Relaxed surfaces of Ti15C12O6Ba (P-31m)

Miller indices refer to the conventional cell with roughly a = 5.3 Å, c = 16.4 Å. A slab's termination, or an adsorbate's site, needn't be the most stable one. Unless it was free, the lattice is the bulk crystal's, which may come from another functional.

A (0001) slab (2 Ba, 24 C, 12 O and 30 Ti atoms), relaxed in r2SCAN:
68
Lattice="5.2572 0 0 0 9.1057 0 0 0 32.0998" pbc="T T F"
Ba 0.015 0 8.233
O 1.729 0 9.953
O 4.403 1.472 9.962
O 1.752 3.017 10.038
O 4.381 4.553 10.034
O 1.752 6.089 10.038
O 4.403 7.634 9.962
Ti 3.491 3.059 10.999
Ti 0.875 4.553 10.977
Ti 3.491 6.047 10.999
Ti 3.483 0 11.122
Ti 0.888 1.555 11.113
Ti 0.888 7.55 11.113
C 2.641 4.553 12.247
C 5.247 0 12.291
C 2.63 1.519 12.275
C 0.001 3.037 12.264
C 0.001 6.069 12.264
C 2.63 7.587 12.275
Ti 4.384 4.553 13.549
Ti 1.744 0 13.589
Ti 4.379 1.522 13.575
Ti 1.756 3.044 13.566
Ti 1.756 6.062 13.566
Ti 4.379 7.583 13.575
C 3.505 0 14.803
C 0.878 1.519 14.797
C 3.504 3.036 14.785
C 0.876 4.553 14.779
C 3.504 6.07 14.785
C 0.878 7.587 14.797
Ti 0.001 3.035 16.046
Ti 2.633 4.553 16.044
Ti 0.001 6.071 16.046
Ti 5.253 0 16.056
Ti 2.627 1.518 16.053
Ti 2.627 7.588 16.053
C 1.753 0 17.32
C 4.382 1.517 17.314
C 1.751 3.034 17.302
C 4.38 4.553 17.297
C 1.751 6.072 17.302
C 4.382 7.589 17.314
Ti 0.873 1.509 18.534
Ti 3.507 3.03 18.525
Ti 0.885 4.553 18.511
Ti 3.507 6.075 18.525
Ti 0.873 7.597 18.534
Ti 3.501 0 18.551
C 2.628 1.516 19.836
C 5.256 3.034 19.825
C 2.639 4.553 19.809
C 5.256 6.072 19.825
C 2.628 7.59 19.836
C 5.244 0 19.853
Ti 1.741 2.997 20.987
Ti 4.403 4.553 20.978
Ti 1.741 6.108 20.987
Ti 1.754 0 21.123
Ti 4.395 1.494 21.1
Ti 4.395 7.611 21.1
O 3.505 0 22.066
O 0.877 1.536 22.061
O 3.483 3.081 22.137
O 0.899 4.553 22.147
O 3.483 6.025 22.137
O 0.877 7.57 22.061
Ba 2.614 4.553 23.866

A (0001) slab with BaC12Ti15O4 beyond the crystal's formula (4 Ba, 48 C, 22 O and 60 Ti atoms), relaxed in r2SCAN:
134
Lattice="5.2572 0 0 0 9.1057 0 0 0 48.3995" pbc="T T F"
Ba 0.034 0 8.192
O 1.716 0 9.941
O 4.379 1.484 9.961
O 1.788 3.029 10.043
O 1.788 6.076 10.043
O 4.379 7.621 9.961
Ti 3.473 0 11.116
Ti 0.85 1.549 11.116
Ti 3.451 2.886 11.101
Ti 1.08 4.553 11.076
Ti 3.451 6.219 11.101
Ti 0.85 7.557 11.116
C 5.248 3.049 12.236
C 2.658 4.553 12.237
C 5.248 6.057 12.236
C 5.255 0 12.283
C 2.63 1.517 12.282
C 2.63 7.588 12.282
Ti 4.402 4.553 13.538
Ti 1.733 0 13.601
Ti 4.383 1.515 13.599
Ti 1.756 3.037 13.6
Ti 1.756 6.069 13.6
Ti 4.383 7.591 13.599
C 3.506 0 14.798
C 0.878 1.519 14.797
C 3.506 3.037 14.792
C 0.878 4.553 14.787
C 3.506 6.069 14.792
C 0.878 7.586 14.797
Ti 2.634 4.553 16.048
Ti 5.257 0 16.06
Ti 2.63 1.52 16.059
Ti 0 3.039 16.05
Ti 0 6.067 16.05
Ti 2.63 7.586 16.059
C 1.753 0 17.311
C 4.381 1.519 17.312
C 1.753 3.035 17.31
C 4.383 4.553 17.309
C 1.753 6.07 17.31
C 4.381 7.587 17.312
Ti 3.509 0 18.529
Ti 0.874 1.516 18.529
Ti 3.505 3.039 18.527
Ti 0.881 4.553 18.526
Ti 3.505 6.067 18.527
Ti 0.874 7.59 18.529
C 0.001 0 19.827
C 2.629 1.518 19.833
C 0.001 3.035 19.832
C 2.629 4.553 19.827
C 0.001 6.071 19.832
C 2.629 7.588 19.833
Ti 1.763 0 21.037
Ti 4.375 1.527 21.038
Ti 1.748 3.026 21.036
Ti 4.393 4.553 21.038
Ti 1.748 6.08 21.036
Ti 4.375 7.578 21.038
O 3.531 0 22.106
O 0.864 1.496 22.106
O 3.494 3.057 22.106
O 0.901 4.553 22.106
O 3.494 6.048 22.106
O 0.864 7.61 22.106
Ba 0 0 24.2
Ba 2.629 4.553 24.2
O 1.726 0 26.294
O 4.394 1.496 26.293
O 1.763 3.057 26.294
O 4.356 4.553 26.294
O 1.763 6.048 26.294
O 4.394 7.61 26.293
Ti 3.494 0 27.363
Ti 0.882 1.527 27.361
Ti 3.51 3.026 27.364
Ti 0.865 4.553 27.362
Ti 3.51 6.08 27.364
Ti 0.882 7.578 27.361
C 5.257 0 28.572
C 2.628 1.518 28.566
C 5.256 3.035 28.568
C 2.628 4.553 28.572
C 5.256 6.071 28.568
C 2.628 7.588 28.566
Ti 1.748 0 29.87
Ti 4.383 1.516 29.871
Ti 1.753 3.039 29.873
Ti 4.377 4.553 29.873
Ti 1.753 6.067 29.873
Ti 4.383 7.59 29.871
C 3.504 0 31.088
C 0.876 1.519 31.087
C 3.504 3.035 31.089
C 0.874 4.553 31.091
C 3.504 6.07 31.089
C 0.876 7.587 31.087
Ti 0.001 0 32.34
Ti 2.628 1.52 32.341
Ti 0 3.039 32.349
Ti 0 6.067 32.349
Ti 2.628 7.586 32.341
Ti 2.623 4.553 32.352
C 1.751 0 33.602
C 4.38 1.519 33.603
C 1.751 3.037 33.608
C 4.379 4.553 33.613
C 1.751 6.069 33.608
C 4.38 7.586 33.603
Ti 3.524 0 34.798
Ti 0.874 1.515 34.8
Ti 3.501 3.037 34.799
Ti 3.501 6.069 34.799
Ti 0.874 7.591 34.8
Ti 0.855 4.553 34.861
C 0.002 0 36.117
C 2.627 1.517 36.118
C 2.627 7.588 36.118
C 0.009 3.049 36.164
C 2.599 4.553 36.162
C 0.009 6.057 36.164
Ti 1.784 0 37.284
Ti 4.408 1.549 37.283
Ti 1.807 2.886 37.299
Ti 4.177 4.553 37.324
Ti 1.807 6.219 37.299
Ti 4.408 7.557 37.283
O 0.878 1.484 38.439
O 3.469 3.029 38.357
O 3.469 6.076 38.357
O 0.878 7.621 38.439
O 3.541 0 38.459
Ba 5.223 0 40.208
